Relaxed structures: Ti2CTe2

Sheets with different numbers of (001) layers were taken from layered Ti2CTe2, stacked as in the bulk. Indices refer to the conventional cell of the ordered crystal (I4/mmm). Each sheet stands free in vacuum, and its atoms and in-plane lattice relaxed.

Ti2CTe2 (I4/mmm), relaxed in LDA (CP2K):
{"group": "I4/mmm", "cell": {"a": 4.074, "c": 12.881}, "sites": [["C", "2b", 0, 0, 0.5], ["Te", "4e", 0, 0, 0.1504], ["Ti", "4c", 0, 0.5, 0]]}

A sheet of Ti2CTe2 (I4/mmm), 1 layer, relaxed in r2SCAN+rVV10 (our DFT code):
5
Lattice="4.1346 0 0 0 4.1346 0 0 0 16.973" pbc="T T F"
Te 0 0 6.54
Ti 2.067 0 8.487
Ti 0 2.067 8.487
C 2.067 2.067 8.487
Te 0 0 10.433

A sheet of Ti2CTe2 (I4/mmm), 1 layer, relaxed in rVV10 (our DFT code):
5
Lattice="4.161 0 0 0 4.161 0 0 0 16.973" pbc="T T F"
Te 0 0 6.498
Ti 2.081 0 8.487
Ti 0 2.081 8.487
C 2.081 2.081 8.487
Te 0 0 10.475

A sheet of Ti2CTe2 (I4/mmm), 1 layer, relaxed in LDA (CP2K):
5
Lattice="4.0708 0 0 0 4.0708 0 0 0 16.973" pbc="T T F"
Te 0 0 6.551
Ti 2.035 0 8.487
Ti 0 2.035 8.487
C 2.035 2.035 8.487
Te 0 0 10.422

A sheet of Ti2CTe2 (I4/mmm), 2 layers, relaxed in r2SCAN+rVV10 (our DFT code):
10
Lattice="4.1354 0 0 0 4.1354 0 0 0 23.6059" pbc="T T F"
Te 0 0 6.56
Ti 2.068 0 8.503
Ti 0 2.068 8.503
C 2.068 2.068 8.516
Te 0 0 10.453
Te 2.068 2.068 13.153
C 0 0 15.09
Ti 2.068 0 15.103
Ti 0 2.068 15.103
Te 2.068 2.068 17.046

A sheet of Ti2CTe2 (I4/mmm), 2 layers, relaxed in rVV10 (our DFT code):
10
Lattice="4.1636 0 0 0 4.1636 0 0 0 23.6059" pbc="T T F"
Te 0 0 6.497
Ti 2.082 0 8.48
Ti 0 2.082 8.48
C 2.082 2.082 8.493
Te 0 0 10.473
Te 2.082 2.082 13.133
C 0 0 15.113
Ti 2.082 0 15.126
Ti 0 2.082 15.126
Te 2.082 2.082 17.109

A sheet of Ti2CTe2 (I4/mmm), 2 layers, relaxed in LDA (CP2K):
10
Lattice="4.0713 0 0 0 4.0713 0 0 0 23.6059" pbc="T T F"
Te 0 0 6.647
Ti 2.036 0 8.576
Ti 0 2.036 8.576
C 2.036 2.036 8.586
Te 0 0 10.523
Te 2.036 2.036 13.083
C 0 0 15.02
Ti 2.036 0 15.03
Ti 0 2.036 15.03
Te 2.036 2.036 16.959

A sheet of Ti2CTe2 (I4/mmm), 3 layers, relaxed in r2SCAN+rVV10 (our DFT code):
15
Lattice="4.1355 0 0 0 4.1355 0 0 0 30.2387" pbc="T T F"
Te 0 0 6.556
Ti 2.068 0 8.5
Ti 0 2.068 8.5
C 2.068 2.068 8.512
Te 0 0 10.449
Te 2.068 2.068 13.173
C 0 0 15.119
Ti 2.068 0 15.119
Ti 0 2.068 15.119
Te 2.068 2.068 17.066
Te 0 0 19.79
Ti 2.068 0 21.739
Ti 0 2.068 21.739
C 2.068 2.068 21.727
Te 0 0 23.683

A sheet of Ti2CTe2 (I4/mmm), 3 layers, relaxed in rVV10 (our DFT code):
15
Lattice="4.164 0 0 0 4.164 0 0 0 30.2387" pbc="T T F"
Te 0 0 6.484
Ti 2.082 0 8.467
Ti 0 2.082 8.467
C 2.082 2.082 8.484
Te 0 0 10.459
Te 2.082 2.082 13.132
C 0 0 15.119
Ti 2.082 0 15.119
Ti 0 2.082 15.119
Te 2.082 2.082 17.107
Te 0 0 19.779
Ti 2.082 0 21.771
Ti 0 2.082 21.771
C 2.082 2.082 21.755
Te 0 0 23.755

A sheet of Ti2CTe2 (I4/mmm), 3 layers, relaxed in LDA (CP2K):
15
Lattice="4.0725 0 0 0 4.0725 0 0 0 30.2387" pbc="T T F"
Te 0 0 6.739
Ti 2.036 0 8.667
Ti 0 2.036 8.667
C 2.036 2.036 8.677
Te 0 0 10.613
Te 2.036 2.036 13.181
C 0 0 15.119
Ti 2.036 0 15.119
Ti 0 2.036 15.119
Te 2.036 2.036 17.058
Te 0 0 19.626
Ti 2.036 0 21.571
Ti 0 2.036 21.571
C 2.036 2.036 21.562
Te 0 0 23.499
